Relaxed structures: In2AlGa3Se6

The Al and Ga atoms of In2AlGa3Se6 were arranged in different patterns on the sites that they share. All patterns used one cell of 24 atoms with 8 of these sites, and the atoms and the lattice relaxed.

In2AlGa3Se6 (P1), Cm order, relaxed in rev-vdW-DF2 (VASP):
24
Lattice="-0.0037 -7.7463 0.0051 8.3826 -1.9329 0.5002 -3.1302 3.8653 9.6208" pbc="T T T"
Se 2.404 -7.748 0.705
Se 2.406 -3.875 0.702
Ga 0.775 -5.81 0.967
Ga 0.777 -1.937 0.964
Al 3.368 -3.876 2.933
Al 3.37 -0.003 2.93
Se -0.406 -1.939 3.15
Se -0.408 -5.812 3.152
Se 4.857 -5.813 3.248
Se 4.859 -1.94 3.245
In 1.08 -3.875 4.274
In 1.082 -0.002 4.271
In 4.191 -5.812 5.864
In 4.193 -1.939 5.861
Se 0.369 -3.875 6.871
Se 0.371 -0.002 6.868
Se 5.647 -3.875 6.993
Se 5.649 -0.002 6.99
Ga 1.907 -5.812 7.137
Ga 1.909 -1.939 7.134
Ga 4.452 -3.876 9.197
Ga 4.454 -0.003 9.194
Se 2.839 -1.938 9.434
Se 2.841 1.935 9.431

In2AlGa3Se6 (P-1), P-1 order with 20% unlike pairs, relaxed in rev-vdW-DF2 (VASP):
{"group": "P-1", "cell": {"a": 7.739, "b": 8.59, "c": 10.779, "alpha": 73.41, "beta": 69.09, "gamma": 77.04}, "sites": [["Al", "2i", 0.4872, 0.3663, 0.0922], ["Ga", "2i", 0.0135, 0.6278, 0.9098], ["Ga", "2i", 0.2302, 0.9989, 0.2872], ["Ga", "2i", 0.2676, 0.0017, 0.7125], ["In", "2i", 0.1025, 0.2217, 0.4316], ["In", "2i", 0.3946, 0.7788, 0.5683], ["Se", "2i", 0.0239, 0.8063, 0.2985], ["Se", "2i", 0.1452, 0.5677, 0.6762], ["Se", "2i", 0.2027, 0.8113, 0.9412], ["Se", "2i", 0.2984, 0.1889, 0.0585], ["Se", "2i", 0.3569, 0.428, 0.3227], ["Se", "2i", 0.4772, 0.1915, 0.7016]]}
